Relaxed structures: Fm-3m Pt(100) on P63/mmc MnAs(10-10)

8 cells of Pt(100) on 3 of MnAs(10-10), with [011] along [0001]; the film is strained by +2.2% and +0.7% in the plane and −2.4% along its normal. The learned potential PET-MAD placed the film on the substrate, for up to three pairs of terminations. DFT then relaxed up to 6 Å on each side of the interface, with the rest of the substrate held and the rest of the film rigid, and the same atoms of each slab alone.

The interface (As24Mn24Pt48), relaxed in r2SCAN+rVV10:
96
Lattice="0 5.6858 0 -11.208 0 0 0 0 38.4" pbc="T T F"
As -7.472 1.421 7.691
As -3.736 1.421 7.691
As 0 1.421 7.691
Mn -9.34 0 8.769
Mn -5.604 0 8.769
Mn -1.868 0 8.769
Mn -9.34 2.843 8.769
Mn -5.604 2.843 8.769
Mn -1.868 2.843 8.769
As -7.472 4.264 9.848
As -3.736 4.264 9.848
As 0 4.264 9.848
As -9.34 1.421 10.926
As -5.604 1.421 10.926
As -1.868 1.421 10.926
Mn -7.472 0 12.005
Mn -3.736 0 12.005
Mn 0 0 12.005
Mn -7.472 2.843 12.005
Mn -3.736 2.843 12.005
Mn 0 2.843 12.005
As -9.34 4.264 13.083
As -5.604 4.264 13.083
As -1.868 4.264 13.083
As -7.472 1.421 14.162
As -3.736 1.421 14.162
As 0 1.421 14.162
Mn -9.341 0.003 15.22
Mn -5.597 -0.001 15.239
Mn -9.341 2.841 15.22
Mn -5.597 2.844 15.239
Mn -1.873 2.844 15.243
Mn -1.873 5.685 15.243
As -11.198 4.264 16.281
As -7.48 4.264 16.274
As -3.737 4.264 16.327
As -9.34 1.422 17.381
As -5.603 1.422 17.395
As -1.868 1.422 17.398
Mn -11.181 0.005 18.426
Mn -7.495 0.005 18.412
Mn -11.181 2.838 18.427
Mn -7.495 2.838 18.413
Mn -3.739 0.028 18.522
Mn -3.739 2.814 18.523
As -5.623 4.265 19.279
As -1.856 4.265 19.261
As -9.327 4.265 19.631
Pt -10.745 0.072 21.025
Pt -7.877 0.069 21.017
Pt -5.082 0.091 21.038
Pt -2.325 0.091 21.036
Pt -10.745 2.773 21.025
Pt -7.878 2.776 21.018
Pt -5.082 2.754 21.038
Pt -2.326 2.753 21.037
Pt -9.308 1.422 23.044
Pt -6.533 1.422 23.018
Pt -3.707 1.422 23.024
Pt -0.881 1.422 23.02
Pt -9.309 4.265 23.035
Pt -6.499 4.265 23.02
Pt -3.705 4.265 23.016
Pt -0.913 4.265 23.02
Pt -5.108 0.002 24.953
Pt -2.304 0.002 24.954
Pt -10.712 2.847 24.963
Pt -7.907 2.848 24.964
Pt -5.108 2.842 24.953
Pt -2.304 2.842 24.953
Pt -10.712 5.683 24.963
Pt -7.907 5.682 24.964
Pt -9.31 1.422 26.865
Pt -6.508 1.422 26.865
Pt -3.706 1.422 26.865
Pt -0.904 1.422 26.865
Pt -9.31 4.265 26.865
Pt -6.508 4.265 26.865
Pt -3.706 4.265 26.865
Pt -0.904 4.265 26.865
Pt -10.709 0 28.78
Pt -7.907 0 28.78
Pt -5.105 0 28.78
Pt -2.303 0 28.78
Pt -10.709 2.843 28.78
Pt -7.907 2.843 28.78
Pt -5.105 2.843 28.78
Pt -2.303 2.843 28.78
Pt -9.307 1.424 30.648
Pt -6.505 1.424 30.648
Pt -3.703 1.424 30.648
Pt -0.901 1.424 30.648
Pt -9.307 4.267 30.648
Pt -6.505 4.267 30.648
Pt -3.703 4.267 30.648
Pt -0.901 4.267 30.648

The strained slab of Fm-3m Pt(100) alone (Pt48), relaxed in r2SCAN+rVV10:
48
Lattice="0 5.6858 0 -11.208 0 0 0 0 23.04" pbc="T T F"
Pt -10.709 2.84 6.785
Pt -7.907 2.84 6.785
Pt -5.105 2.841 6.786
Pt -2.304 2.84 6.785
Pt -10.709 5.684 6.785
Pt -7.907 5.684 6.785
Pt -5.105 5.684 6.785
Pt -2.304 5.685 6.786
Pt -9.308 1.419 8.66
Pt -6.506 1.419 8.66
Pt -3.704 1.419 8.66
Pt -0.902 1.419 8.66
Pt -9.308 4.262 8.659
Pt -6.506 4.262 8.659
Pt -3.704 4.262 8.66
Pt -0.902 4.262 8.658
Pt -10.71 2.84 10.563
Pt -7.908 2.84 10.563
Pt -5.106 2.84 10.563
Pt -2.304 2.84 10.563
Pt -10.71 5.683 10.563
Pt -7.908 5.682 10.563
Pt -5.106 5.683 10.563
Pt -2.304 5.683 10.563
Pt -9.309 1.418 12.475
Pt -6.507 1.418 12.475
Pt -3.705 1.418 12.475
Pt -0.903 1.418 12.475
Pt -9.309 4.261 12.475
Pt -6.507 4.261 12.475
Pt -3.705 4.261 12.475
Pt -0.903 4.261 12.475
Pt -10.709 2.839 14.39
Pt -7.906 2.839 14.39
Pt -5.104 2.839 14.39
Pt -2.302 2.839 14.39
Pt -10.709 5.682 14.39
Pt -7.906 5.682 14.39
Pt -5.104 5.682 14.39
Pt -2.302 5.682 14.39
Pt -9.306 1.42 16.258
Pt -6.504 1.42 16.258
Pt -3.702 1.42 16.258
Pt -0.9 1.42 16.258
Pt -9.306 4.263 16.258
Pt -6.504 4.263 16.258
Pt -3.702 4.263 16.258
Pt -0.9 4.263 16.258
